Relaxed structures from a DFT study of these cases:
- the reaction Zn(CH3COO)2* + 2 H* (on O) → Zn vacancy holding 2 H + Zn(CH3COO)2(g) at a top Zn atom (originally bonded to 3 O) on bare wurtzite ZnO(10-10)
- the reaction Zn* + 2 CH3COOH(g) → Zn vacancy holding 2 H + Zn(CH3COO)2(g) at a top Zn atom (originally bonded to 3 O) on bare wurtzite ZnO(10-10)
- the etch reaction ZnO(s) + 2 CH3COOH(g) → Zn(CH3COO)2(g) + H2O(g) of bulk ZnO (P63mc)
- a top Zn atom (originally bonded to 3 O) carrying 2 CH3COO (the surface has 2 H on its O atoms) on bare wurtzite ZnO(10-10)
- the reaction Zn(CH3COO)* + CH3COOH(g) → Zn(CH3COO)2* + H* (on O) at a top Zn atom (originally bonded to 3 O) on bare wurtzite ZnO(10-10)
- a top Zn atom (originally bonded to 3 O) carrying 1 CH3COO (the surface has 1 H on its O atoms) on bare wurtzite ZnO(10-10)

They can include metastable forms and reference structures, such as a clean host or a free molecule. Learned potentials proposed many of the starting structures, and made any amorphous part.

A slab (4 C, 8 H, 68 O and 64 Zn atoms), relaxed in r2SCAN+rVV10 with the first 64 atoms held:
144
Lattice="12.232 0 0 -5.4269 10.9622 0 0 0 30" pbc="T T F"
O 2.527 0.332 6
O 8.643 0.332 6
O 4.228 3.072 6
O 10.344 3.072 6
O -0.187 5.813 6
O 5.929 5.813 6
O 1.514 8.554 6
O 7.63 8.554 6
Zn 0.992 1.289 6.344
Zn 7.108 1.289 6.344
Zn 2.693 4.03 6.344
Zn 8.809 4.03 6.344
Zn -1.722 6.77 6.344
Zn 4.394 6.77 6.344
Zn -0.02 9.511 6.344
Zn 6.096 9.511 6.344
Zn 3.892 1.382 6.815
Zn 10.008 1.382 6.815
Zn -0.522 4.123 6.815
Zn 5.593 4.123 6.815
Zn 1.179 6.863 6.815
Zn 7.295 6.863 6.815
Zn -3.236 9.604 6.815
Zn 2.88 9.604 6.815
O 5.562 0.35 6.964
O 11.678 0.35 6.964
O 1.147 3.091 6.964
O 7.263 3.091 6.964
O 2.848 5.832 6.964
O 8.964 5.832 6.964
O -1.566 8.572 6.964
O 4.55 8.572 6.964
O 3.349 1.715 8.765
O 9.465 1.715 8.765
O -1.066 4.455 8.765
O 5.05 4.455 8.765
O 0.635 7.196 8.765
O 6.751 7.196 8.765
O -3.779 9.936 8.765
O 2.336 9.936 8.765
Zn 6.102 0.01 8.878
Zn 12.218 0.01 8.878
Zn 1.687 2.75 8.878
Zn 7.803 2.75 8.878
Zn 3.389 5.491 8.878
Zn 9.505 5.491 8.878
Zn -1.026 8.231 8.878
Zn 5.09 8.231 8.878
Zn 3.021 0.02 9.675
Zn 9.136 0.02 9.675
Zn 4.722 2.76 9.675
Zn 10.838 2.76 9.675
Zn 0.307 5.501 9.675
Zn 6.423 5.501 9.675
Zn 2.008 8.242 9.675
Zn 8.124 8.242 9.675
O 0.285 1.722 9.758
O 6.401 1.722 9.758
O 1.986 4.463 9.758
O 8.102 4.463 9.758
O -2.428 7.203 9.758
O 3.688 7.203 9.758
O -0.727 9.944 9.758
O 5.389 9.944 9.758
O 2.489 0.325 11.56
O 8.595 0.359 11.56
Zn 0.818 1.369 11.643
Zn 6.921 1.404 11.626
O 4.207 3.075 11.573
O 10.305 3.089 11.558
Zn 2.526 4.119 11.638
Zn 8.632 4.139 11.629
O -0.228 5.83 11.562
O 5.928 5.849 11.57
Zn -1.91 6.873 11.623
Zn 4.241 6.868 11.642
O 7.605 8.55 11.55
O 1.489 8.576 11.558
Zn -0.183 9.62 11.617
Zn 5.946 9.598 11.636
Zn 10.022 1.367 12.427
Zn -0.521 4.114 12.438
Zn 1.189 6.854 12.423
Zn 2.907 9.594 12.423
O 5.544 0.353 12.55
Zn 3.848 1.368 12.475
O 1.141 3.077 12.548
Zn 5.587 4.158 12.463
O 2.848 5.823 12.537
O 8.956 5.822 12.548
O -1.552 8.578 12.513
Zn -3.264 9.581 12.509
O 11.671 0.334 12.559
O 7.256 3.097 12.555
Zn 7.288 6.899 12.565
O 4.558 8.568 12.552
O 9.443 1.745 14.343
O 0.614 7.235 14.333
O 2.304 9.954 14.336
Zn 6.125 0.097 14.411
O 3.366 1.665 14.39
Zn 7.743 2.706 14.428
O 5.075 4.444 14.354
O -1.119 4.459 14.352
Zn -2.736 5.629 14.434
O 6.839 7.211 14.439
Zn -1.126 8.19 14.384
O -3.75 9.821 14.362
Zn 1.698 2.734 14.494
Zn 3.389 5.467 14.492
Zn 5.166 8.224 14.499
Zn 6.839 10.867 14.505
Zn -1.176 2.624 14.902
Zn 0.44 5.42 14.934
Zn 2.216 8.122 14.89
Zn 3.873 10.888 14.929
Zn 4.855 2.679 15.02
O 0.331 1.649 15.282
O 1.974 4.453 15.273
O 8.092 4.462 15.29
Zn 6.333 5.58 15.346
O 3.741 7.181 15.253
O 5.38 9.937 15.309
O -0.71 9.951 15.299
Zn -2.518 10.959 15.285
O 6.414 1.715 15.372
O -2.365 7.208 15.371
Zn -4.025 8.148 15.645
H 8.284 4.453 16.236
H -0.552 9.818 16.241
O 2.606 0.046 17.188
O 5.756 5.591 17.215
O 7.71 6.638 17.219
O -4.401 9.405 17.163
C -3.828 10.393 17.676
C 6.641 6.31 17.791
H 0.428 0.838 18.711
C -4.374 10.94 18.965
H 5.998 7.824 19.087
C 6.356 6.795 19.181
H -4.982 10.201 19.478
H 1.861 0.336 19.6
H 5.587 6.197 19.663
H 7.27 6.818 19.771

A slab (4 C, 8 H, 68 O and 64 Zn atoms), relaxed in r2SCAN+rVV10 with the first 64 atoms held:
144
Lattice="12.232 0 0 -5.4269 10.9622 0 0 0 30" pbc="T T F"
O 2.527 0.332 6
O 8.643 0.332 6
O 4.228 3.072 6
O 10.344 3.072 6
O -0.187 5.813 6
O 5.929 5.813 6
O 1.514 8.554 6
O 7.63 8.554 6
Zn 0.992 1.289 6.344
Zn 7.108 1.289 6.344
Zn 2.693 4.03 6.344
Zn 8.809 4.03 6.344
Zn -1.722 6.77 6.344
Zn 4.394 6.77 6.344
Zn -0.02 9.511 6.344
Zn 6.096 9.511 6.344
Zn 3.892 1.382 6.815
Zn 10.008 1.382 6.815
Zn -0.522 4.123 6.815
Zn 5.593 4.123 6.815
Zn 1.179 6.863 6.815
Zn 7.295 6.863 6.815
Zn -3.236 9.604 6.815
Zn 2.88 9.604 6.815
O 5.562 0.35 6.964
O 11.678 0.35 6.964
O 1.147 3.091 6.964
O 7.263 3.091 6.964
O 2.848 5.832 6.964
O 8.964 5.832 6.964
O -1.566 8.572 6.964
O 4.55 8.572 6.964
O 3.349 1.715 8.765
O 9.465 1.715 8.765
O -1.066 4.455 8.765
O 5.05 4.455 8.765
O 0.635 7.196 8.765
O 6.751 7.196 8.765
O -3.779 9.936 8.765
O 2.336 9.936 8.765
Zn 6.102 0.01 8.878
Zn 12.218 0.01 8.878
Zn 1.687 2.75 8.878
Zn 7.803 2.75 8.878
Zn 3.389 5.491 8.878
Zn 9.505 5.491 8.878
Zn -1.026 8.231 8.878
Zn 5.09 8.231 8.878
Zn 3.021 0.02 9.675
Zn 9.136 0.02 9.675
Zn 4.722 2.76 9.675
Zn 10.838 2.76 9.675
Zn 0.307 5.501 9.675
Zn 6.423 5.501 9.675
Zn 2.008 8.242 9.675
Zn 8.124 8.242 9.675
O 0.285 1.722 9.758
O 6.401 1.722 9.758
O 1.986 4.463 9.758
O 8.102 4.463 9.758
O -2.428 7.203 9.758
O 3.688 7.203 9.758
O -0.727 9.944 9.758
O 5.389 9.944 9.758
O 2.491 0.311 11.571
O 8.594 0.357 11.561
Zn 0.829 1.372 11.641
Zn 6.915 1.395 11.626
O 4.213 3.084 11.575
O 10.309 3.079 11.558
Zn 2.534 4.129 11.638
Zn 8.632 4.114 11.616
O -0.223 5.837 11.562
O 5.915 5.843 11.56
Zn -1.904 6.883 11.623
Zn 4.239 6.879 11.642
O 1.479 8.576 11.558
O 7.62 8.573 11.551
Zn -0.203 9.611 11.629
Zn 5.945 9.596 11.636
Zn 10.027 1.357 12.423
Zn -0.512 4.112 12.422
Zn 1.186 6.861 12.437
Zn 2.896 9.593 12.426
Zn 3.854 1.367 12.466
O 1.149 3.085 12.535
Zn 5.583 4.164 12.477
O 2.852 5.832 12.548
O 8.959 5.804 12.511
Zn 7.3 6.893 12.507
O -1.569 8.573 12.546
O 5.547 0.344 12.555
O 11.679 0.334 12.552
O 7.247 3.095 12.551
O 4.554 8.575 12.557
Zn -3.274 9.59 12.567
O 9.437 1.74 14.337
O -1.108 4.457 14.333
O 2.3 9.945 14.342
Zn 6.111 0.079 14.429
O 3.37 1.698 14.358
Zn 7.734 2.687 14.413
O 5.104 4.464 14.393
Zn -2.736 5.591 14.381
O 0.612 7.245 14.351
O 6.869 7.221 14.359
Zn -1.153 8.176 14.43
O -3.75 9.853 14.444
Zn 1.708 2.761 14.488
Zn 3.406 5.485 14.495
Zn 5.204 8.231 14.501
Zn 6.829 10.902 14.5
Zn -1.189 2.628 14.89
Zn 0.439 5.423 14.935
Zn 2.231 8.11 14.903
Zn 3.866 10.881 14.927
Zn 4.856 2.679 15.022
O 0.333 1.68 15.251
O 8.1 4.442 15.3
O 1.987 4.477 15.272
Zn 6.396 5.615 15.288
O 3.773 7.192 15.282
O -0.735 9.95 15.286
O 5.387 9.951 15.305
Zn 2.905 0.073 15.357
O 6.412 1.71 15.372
O -2.402 7.138 15.366
Zn -3.979 8.207 15.634
H 8.291 4.359 16.242
H -0.644 9.775 16.232
O 2.693 0.562 17.234
O 6.224 5.886 17.188
O 6.974 8.009 17.158
O -2.808 9.306 17.239
C 6.33 7.064 17.669
C -2.938 10.407 17.824
H 4.526 7.418 18.695
C 5.585 7.324 18.948
C -3.326 10.462 19.274
H 1.269 0.192 19.399
H 5.923 8.243 19.419
H 5.683 6.475 19.622
H -3.592 9.474 19.636
H -2.49 10.857 19.855

A slab (4 C, 8 H, 68 O and 64 Zn atoms), relaxed in r2SCAN+rVV10 with the first 64 atoms held:
144
Lattice="12.232 0 0 -5.4269 10.9622 0 0 0 30" pbc="T T F"
O 2.527 0.332 6
O 8.643 0.332 6
O 4.228 3.072 6
O 10.344 3.072 6
O -0.187 5.813 6
O 5.929 5.813 6
O 1.514 8.554 6
O 7.63 8.554 6
Zn 0.992 1.289 6.344
Zn 7.108 1.289 6.344
Zn 2.693 4.03 6.344
Zn 8.809 4.03 6.344
Zn -1.722 6.77 6.344
Zn 4.394 6.77 6.344
Zn -0.02 9.511 6.344
Zn 6.096 9.511 6.344
Zn 3.892 1.382 6.815
Zn 10.008 1.382 6.815
Zn -0.522 4.123 6.815
Zn 5.593 4.123 6.815
Zn 1.179 6.863 6.815
Zn 7.295 6.863 6.815
Zn -3.236 9.604 6.815
Zn 2.88 9.604 6.815
O 5.562 0.35 6.964
O 11.678 0.35 6.964
O 1.147 3.091 6.964
O 7.263 3.091 6.964
O 2.848 5.832 6.964
O 8.964 5.832 6.964
O -1.566 8.572 6.964
O 4.55 8.572 6.964
O 3.349 1.715 8.765
O 9.465 1.715 8.765
O -1.066 4.455 8.765
O 5.05 4.455 8.765
O 0.635 7.196 8.765
O 6.751 7.196 8.765
O -3.779 9.936 8.765
O 2.336 9.936 8.765
Zn 6.102 0.01 8.878
Zn 12.218 0.01 8.878
Zn 1.687 2.75 8.878
Zn 7.803 2.75 8.878
Zn 3.389 5.491 8.878
Zn 9.505 5.491 8.878
Zn -1.026 8.231 8.878
Zn 5.09 8.231 8.878
Zn 3.021 0.02 9.675
Zn 9.136 0.02 9.675
Zn 4.722 2.76 9.675
Zn 10.838 2.76 9.675
Zn 0.307 5.501 9.675
Zn 6.423 5.501 9.675
Zn 2.008 8.242 9.675
Zn 8.124 8.242 9.675
O 0.285 1.722 9.758
O 6.401 1.722 9.758
O 1.986 4.463 9.758
O 8.102 4.463 9.758
O -2.428 7.203 9.758
O 3.688 7.203 9.758
O -0.727 9.944 9.758
O 5.389 9.944 9.758
O 7.598 8.555 11.549
O 2.491 0.331 11.56
O 8.596 0.349 11.556
Zn 0.818 1.38 11.639
Zn 6.927 1.409 11.63
O 4.225 3.094 11.578
O 10.301 3.098 11.558
Zn 2.542 4.123 11.64
Zn 8.612 4.139 11.644
O -0.215 5.834 11.563
O 5.933 5.84 11.573
Zn -1.895 6.869 11.61
Zn 4.246 6.851 11.637
O 1.477 8.565 11.563
Zn -0.19 9.61 11.61
Zn 5.931 9.597 11.639
Zn 10.005 1.378 12.433
Zn -0.519 4.112 12.431
Zn 1.208 6.841 12.425
Zn 2.904 9.588 12.416
O 5.538 0.338 12.53
O 11.668 0.342 12.542
Zn 3.86 1.383 12.457
O 1.148 3.086 12.545
Zn 5.617 4.157 12.509
O 8.972 5.85 12.532
O -1.571 8.574 12.536
O 4.547 8.554 12.545
Zn -3.283 9.593 12.493
O 7.261 3.076 12.561
O 2.858 5.819 12.563
Zn 7.284 6.897 12.564
O 9.439 1.722 14.338
O -1.086 4.49 14.348
O 2.298 9.947 14.327
Zn 6.141 0.117 14.379
O 3.382 1.684 14.366
O 5.119 4.477 14.404
Zn 9.402 5.457 14.408
O 0.598 7.212 14.357
O 6.827 7.215 14.43
Zn -1.059 8.231 14.355
O -3.743 9.846 14.36
Zn 1.702 2.728 14.487
Zn 7.763 2.782 14.526
Zn 3.444 5.467 14.524
Zn 5.128 8.172 14.492
Zn 6.817 10.915 14.48
Zn -1.23 2.655 14.925
Zn 0.512 5.371 14.91
Zn 2.197 8.131 14.899
Zn 3.882 10.873 14.922
Zn 4.878 2.697 15.014
Zn 2.928 0.032 15.266
O 0.304 1.684 15.27
O 2.032 4.427 15.295
O 8.136 4.443 15.317
O -2.418 7.231 15.329
O 3.701 7.188 15.295
O -0.708 9.946 15.304
O 5.396 9.905 15.258
O 6.407 1.695 15.364
Zn 6.543 5.492 15.402
Zn 7.979 8.316 15.609
H -0.523 9.874 16.248
H -2.302 7.003 16.261
O -4.499 9.673 17.117
O 2.64 0.165 17.164
O 7.954 7.004 17.238
O 6.026 5.881 17.253
C -3.874 10.631 17.622
C 6.942 6.534 17.832
H 0.535 1.268 18.524
C 0.992 0.33 18.848
C 6.811 6.782 19.308
H -5.192 10.671 19.319
H 6.583 7.841 19.446
H 1.789 0.579 19.545
H 6.019 6.179 19.744
H 7.763 6.589 19.801

A slab (4 C, 8 H, 68 O and 64 Zn atoms), relaxed in r2SCAN+rVV10 with the first 64 atoms held:
144
Lattice="12.232 0 0 -5.4269 10.9622 0 0 0 30" pbc="T T F"
O 2.527 0.332 6
O 8.643 0.332 6
O 4.228 3.072 6
O 10.344 3.072 6
O -0.187 5.813 6
O 5.929 5.813 6
O 1.514 8.554 6
O 7.63 8.554 6
Zn 0.992 1.289 6.344
Zn 7.108 1.289 6.344
Zn 2.693 4.03 6.344
Zn 8.809 4.03 6.344
Zn -1.722 6.77 6.344
Zn 4.394 6.77 6.344
Zn -0.02 9.511 6.344
Zn 6.096 9.511 6.344
Zn 3.892 1.382 6.815
Zn 10.008 1.382 6.815
Zn -0.522 4.123 6.815
Zn 5.593 4.123 6.815
Zn 1.179 6.863 6.815
Zn 7.295 6.863 6.815
Zn -3.236 9.604 6.815
Zn 2.88 9.604 6.815
O 5.562 0.35 6.964
O 11.678 0.35 6.964
O 1.147 3.091 6.964
O 7.263 3.091 6.964
O 2.848 5.832 6.964
O 8.964 5.832 6.964
O -1.566 8.572 6.964
O 4.55 8.572 6.964
O 3.349 1.715 8.765
O 9.465 1.715 8.765
O -1.066 4.455 8.765
O 5.05 4.455 8.765
O 0.635 7.196 8.765
O 6.751 7.196 8.765
O -3.779 9.936 8.765
O 2.336 9.936 8.765
Zn 6.102 0.01 8.878
Zn 12.218 0.01 8.878
Zn 1.687 2.75 8.878
Zn 7.803 2.75 8.878
Zn 3.389 5.491 8.878
Zn 9.505 5.491 8.878
Zn -1.026 8.231 8.878
Zn 5.09 8.231 8.878
Zn 3.021 0.02 9.675
Zn 9.136 0.02 9.675
Zn 4.722 2.76 9.675
Zn 10.838 2.76 9.675
Zn 0.307 5.501 9.675
Zn 6.423 5.501 9.675
Zn 2.008 8.242 9.675
Zn 8.124 8.242 9.675
O 0.285 1.722 9.758
O 6.401 1.722 9.758
O 1.986 4.463 9.758
O 8.102 4.463 9.758
O -2.428 7.203 9.758
O 3.688 7.203 9.758
O -0.727 9.944 9.758
O 5.389 9.944 9.758
O 7.603 8.575 11.535
O 2.497 0.333 11.562
O 8.59 0.354 11.555
Zn 0.822 1.378 11.638
Zn 6.917 1.406 11.632
O 4.23 3.097 11.593
O 10.305 3.094 11.56
Zn 2.544 4.126 11.638
Zn 8.616 4.129 11.642
O -0.21 5.831 11.564
O 5.918 5.833 11.564
Zn -1.888 6.868 11.613
Zn 4.242 6.862 11.637
O 1.47 8.562 11.563
Zn -0.201 9.606 11.618
Zn 5.928 9.6 11.639
Zn 10.005 1.373 12.433
Zn -0.512 4.109 12.432
Zn 1.2 6.844 12.441
Zn 2.882 9.599 12.42
O 5.538 0.333 12.541
O 11.667 0.343 12.539
Zn 3.861 1.38 12.47
O 1.156 3.084 12.542
Zn 5.615 4.163 12.523
O 8.978 5.837 12.526
Zn 7.304 6.893 12.494
O -1.572 8.566 12.55
O 4.529 8.571 12.536
Zn -3.276 9.595 12.502
O 7.252 3.077 12.559
O 2.861 5.823 12.567
O 9.447 1.705 14.341
O -1.069 4.48 14.347
O 6.794 7.247 14.321
O 2.301 9.942 14.343
Zn 6.128 0.099 14.399
O 3.383 1.685 14.383
Zn 9.439 5.46 14.412
O 0.591 7.211 14.369
Zn -1.099 8.202 14.39
O -3.757 9.859 14.36
Zn 1.703 2.737 14.485
Zn 7.768 2.751 14.507
O 5.147 4.508 14.457
Zn 3.442 5.482 14.515
Zn 5.111 8.2 14.473
Zn 6.813 10.923 14.474
Zn -1.23 2.652 14.936
Zn 0.509 5.375 14.944
Zn 2.187 8.124 14.921
Zn 3.886 10.86 14.941
Zn 4.88 2.704 15.011
Zn 2.907 0.033 15.287
O 0.311 1.687 15.266
O 2.045 4.433 15.296
O 8.156 4.411 15.293
Zn 6.624 5.544 15.292
O -2.467 7.215 15.329
O 3.711 7.194 15.31
O -0.721 9.935 15.305
O 5.413 9.909 15.287
O 6.404 1.695 15.364
Zn 7.976 8.271 15.555
H -2.433 6.976 16.316
H -0.56 9.855 16.254
O 7.311 6.648 16.877
O 2.685 0.072 17.198
O -4.266 9.378 17.216
C 8.167 6.129 17.699
O -2.864 6.451 17.727
C -3.664 10.34 17.744
H 7.658 4.124 18.058
C 7.65 5.062 18.622
H 6.624 5.268 18.923
H 0.678 0.634 19.039
C -4.065 10.75 19.133
H 8.297 4.955 19.489
H -4.577 9.939 19.644
H 2.229 0.127 19.696

A slab (4 C, 8 H, 68 O and 64 Zn atoms), relaxed in r2SCAN+rVV10 with the first 64 atoms held:
144
Lattice="12.232 0 0 -5.4269 10.9622 0 0 0 30" pbc="T T F"
O 2.527 0.332 6
O 8.643 0.332 6
O 4.228 3.072 6
O 10.344 3.072 6
O -0.187 5.813 6
O 5.929 5.813 6
O 1.514 8.554 6
O 7.63 8.554 6
Zn 0.992 1.289 6.344
Zn 7.108 1.289 6.344
Zn 2.693 4.03 6.344
Zn 8.809 4.03 6.344
Zn -1.722 6.77 6.344
Zn 4.394 6.77 6.344
Zn -0.02 9.511 6.344
Zn 6.096 9.511 6.344
Zn 3.892 1.382 6.815
Zn 10.008 1.382 6.815
Zn -0.522 4.123 6.815
Zn 5.593 4.123 6.815
Zn 1.179 6.863 6.815
Zn 7.295 6.863 6.815
Zn -3.236 9.604 6.815
Zn 2.88 9.604 6.815
O 5.562 0.35 6.964
O 11.678 0.35 6.964
O 1.147 3.091 6.964
O 7.263 3.091 6.964
O 2.848 5.832 6.964
O 8.964 5.832 6.964
O -1.566 8.572 6.964
O 4.55 8.572 6.964
O 3.349 1.715 8.765
O 9.465 1.715 8.765
O -1.066 4.455 8.765
O 5.05 4.455 8.765
O 0.635 7.196 8.765
O 6.751 7.196 8.765
O -3.779 9.936 8.765
O 2.336 9.936 8.765
Zn 6.102 0.01 8.878
Zn 12.218 0.01 8.878
Zn 1.687 2.75 8.878
Zn 7.803 2.75 8.878
Zn 3.389 5.491 8.878
Zn 9.505 5.491 8.878
Zn -1.026 8.231 8.878
Zn 5.09 8.231 8.878
Zn 3.021 0.02 9.675
Zn 9.136 0.02 9.675
Zn 4.722 2.76 9.675
Zn 10.838 2.76 9.675
Zn 0.307 5.501 9.675
Zn 6.423 5.501 9.675
Zn 2.008 8.242 9.675
Zn 8.124 8.242 9.675
O 0.285 1.722 9.758
O 6.401 1.722 9.758
O 1.986 4.463 9.758
O 8.102 4.463 9.758
O -2.428 7.203 9.758
O 3.688 7.203 9.758
O -0.727 9.944 9.758
O 5.389 9.944 9.758
O 2.493 0.326 11.567
O 8.596 0.356 11.557
Zn 0.838 1.385 11.629
Zn 6.906 1.409 11.645
O 4.214 3.074 11.591
O 10.312 3.11 11.555
Zn 8.619 4.149 11.633
O -0.204 5.818 11.556
O 5.918 5.848 11.574
Zn -1.88 6.859 11.608
Zn 4.231 6.855 11.634
O 1.473 8.558 11.555
O 7.602 8.563 11.552
Zn -0.198 9.622 11.625
Zn 5.942 9.591 11.619
Zn 2.538 4.112 11.652
Zn 9.999 1.397 12.406
Zn -0.498 4.108 12.432
Zn 1.205 6.839 12.428
Zn 2.865 9.6 12.412
O 5.551 0.34 12.54
O 11.653 0.343 12.53
Zn 3.863 1.358 12.51
O 7.256 3.1 12.532
Zn 5.594 4.158 12.509
O 8.965 5.854 12.521
Zn 7.289 6.894 12.544
O -1.563 8.546 12.511
O 4.538 8.582 12.547
Zn -3.241 9.575 12.502
O 1.155 3.066 12.582
O 2.866 5.813 12.577
O 9.457 1.769 14.318
O -1.085 4.51 14.336
O 0.594 7.181 14.33
O 2.292 9.921 14.326
Zn 0.111 0.029 14.363
O 3.371 1.637 14.427
O 5.113 4.465 14.422
Zn 9.418 5.487 14.396
O 6.789 7.24 14.409
Zn 5.071 8.105 14.409
Zn -1.014 8.325 14.38
O -3.755 9.854 14.358
Zn 6.015 0.023 14.487
Zn 1.723 2.686 14.548
Zn 7.752 2.837 14.478
Zn 3.432 5.459 14.55
Zn 9.126 0.034 14.905
Zn -1.228 2.707 14.926
Zn 0.521 5.367 14.915
Zn 4.896 2.65 14.997
Zn 2.125 8.126 14.953
O 5.307 9.977 15.234
O 0.255 1.682 15.304
O 6.467 1.688 15.292
O 2.027 4.409 15.322
O 8.14 4.478 15.306
O -2.413 7.241 15.285
O 3.674 7.207 15.315
O -0.695 9.899 15.338
Zn 6.535 5.5 15.389
Zn -2.336 10.844 15.369
Zn 8.023 8.301 15.551
H 5.706 9.911 16.129
H -2.253 7.053 16.219
O 7.287 9.764 16.914
O 2.281 0.123 17.136
O 6.092 5.984 17.236
O 7.996 7.163 17.261
C -4.306 10.719 17.458
C 7.001 6.631 17.832
H 0.145 1.486 18.138
C 0.445 0.524 18.559
H 11.803 0 18.939
C 6.897 6.779 19.325
H 1.154 0.724 19.362
H 6.861 7.843 19.568
H 6.019 6.272 19.714
H 7.8 6.377 19.786

A molecule (4 C, 6 H, 4 O and 1 Zn atoms), relaxed in r2SCAN+rVV10:
15
pbc="F F F"
Zn 0.015 -0.001 0.019
O 0.417 -1.955 -0.194
C 1.298 -1.621 -1.048
C 2.099 -2.661 -1.759
O 1.47 -0.388 -1.306
H 1.592 -2.895 -2.698
H 2.16 -3.57 -1.167
H 3.087 -2.279 -2.001
O -1.657 1.102 -0.007
C -1.267 1.619 1.089
C -2.098 2.66 1.761
O -0.165 1.235 1.592
H -1.655 2.966 2.703
H -3.103 2.269 1.921
H -2.194 3.519 1.095
